Relaxed surfaces of Hf2CuN (P63/mmc)

Miller indices refer to the conventional cell with roughly a = 3.2 Å, c = 13.4 Å. A slab's termination, or an adsorbate's site, needn't be the most stable one. Unless it was free, the lattice is the bulk crystal's, which may come from another functional.

A (0001) slab (2 Cu, 4 Hf and 2 N atoms), relaxed in r2SCAN with the first 3 atoms held:
8
Lattice="3.2014 0 0 -1.6007 2.7725 0 0 0 26.3418" pbc="T T F"
Cu 1.601 0.924 12.134
Hf 0 1.848 14.207
N 0 0 15.488
Hf 1.601 0.924 7.519
N 0 0 8.802
Hf 0 1.848 10.04
Hf 1.601 0.924 16.799
Cu 0 1.848 18.755

A (10-10) slab (8 Cu, 16 Hf and 8 N atoms), relaxed in r2SCAN:
32
Lattice="3.2014 0 0 0 13.4147 0 0 0 27.014" pbc="T T F"
Cu 1.601 3.354 7.299
Hf 0 1.603 8.714
Hf 0 5.104 8.714
N 1.601 0.172 9.291
N 1.601 6.535 9.291
Hf 0 7.836 10.213
Hf 0 12.286 10.213
Cu 0 3.354 10.926
Cu 1.601 10.061 11.093
Hf 1.601 1.26 11.299
Hf 1.601 5.447 11.299
N 0 6.737 12.133
N 0 13.386 12.133
Hf 1.601 8.004 13.011
Hf 1.601 12.118 13.011
Cu 1.601 3.354 13.123
Cu 0 10.061 13.891
Hf 0 1.297 14.003
Hf 0 5.411 14.003
N 1.601 0.029 14.881
N 1.601 6.678 14.881
Hf 0 7.967 15.715
Hf 0 12.155 15.715
Cu 0 3.354 15.921
Cu 1.601 10.061 16.088
Hf 1.601 1.129 16.801
Hf 1.601 5.578 16.801
N 0 6.879 17.723
N 0 13.243 17.723
Hf 1.601 8.311 18.3
Hf 1.601 11.812 18.3
Cu 0 10.061 19.715

A (10-11) slab (8 Cu, 16 Hf and 8 N atoms), relaxed in r2SCAN with the first 12 atoms held:
32
Lattice="3.2014 0 0 1.6007 13.6982 0 0 0 25.634" pbc="T T F"
Hf 1.601 0.319 10.927
Hf 3.201 7.075 11.379
N 1.601 12.576 11.573
Hf 1.601 4.379 11.766
Hf 3.201 11.135 12.218
Cu 1.601 8.918 12.704
N 3.201 5.446 12.93
Cu 1.601 1.975 13.156
Hf 1.601 13.456 13.642
Hf 1.601 6.513 14.094
N 3.201 12.015 14.288
Hf 3.201 3.818 14.481
N 3.201 6.6 7.813
Hf 3.201 0.885 8.401
Hf 1.601 7.606 8.607
N 3.201 13.09 8.772
Hf 3.201 4.953 9.015
Cu 1.601 2.765 9.386
Hf 1.601 11.75 9.523
Cu 3.201 9.461 10.053
N 1.601 6.031 10.174
Cu 3.201 2.39 11.249
Cu 3.201 8.463 14.85
Hf 1.601 10.603 14.852
N 1.601 4.923 15.613
Cu 3.201 1.376 15.935
Hf 3.201 12.69 16.402
Hf 3.201 6.034 16.764
Hf 1.601 3.347 17.082
N 1.601 11.212 17.05
Hf 3.201 9.679 17.288
Cu 1.601 7.628 18.343

A (10-12) slab (10 Cu, 20 Hf and 10 N atoms), relaxed in r2SCAN with the first 14 atoms held:
40
Lattice="3.2014 0 0 0 14.5155 0 0 0 27.6866" pbc="T T F"
Hf 0 9.802 11.646
Cu 1.601 7.533 11.708
Hf 0 2.191 12.5
Hf 1.601 4.911 12.624
Cu 0 14.085 13.416
Hf 1.601 11.816 13.478
N 1.601 3.021 13.843
N 0 10.279 13.843
Hf 1.601 8.743 14.208
Cu 0 6.474 14.27
Hf 1.601 1.132 15.062
Hf 0 3.852 15.187
Hf 0 10.757 16.041
Cu 1.601 13.026 15.978
Hf 1.601 6.939 7.771
N 0 12.362 8.582
Hf 1.601 13.915 8.579
N 1.601 5.239 8.862
Cu 0 8.576 9.13
Hf 1.601 10.89 9.057
Cu 0 1.078 9.888
Hf 1.601 3.317 9.892
Hf 0 5.968 10.165
Hf 0 12.755 10.869
N 0 4.079 11.272
N 1.601 11.244 11.258
Cu 1.601 0.253 11.617
Cu 1.601 5.79 16.07
N 0 1.964 16.415
N 1.601 9.315 16.429
Hf 0 7.804 16.818
Hf 0 0.075 17.522
Hf 1.601 2.726 17.794
Cu 0 4.965 17.799
Hf 1.601 9.668 18.63
Cu 0 11.983 18.556
N 1.601 0.804 18.825
Hf 1.601 6.643 19.107
N 0 8.196 19.104
Hf 1.601 13.62 19.916
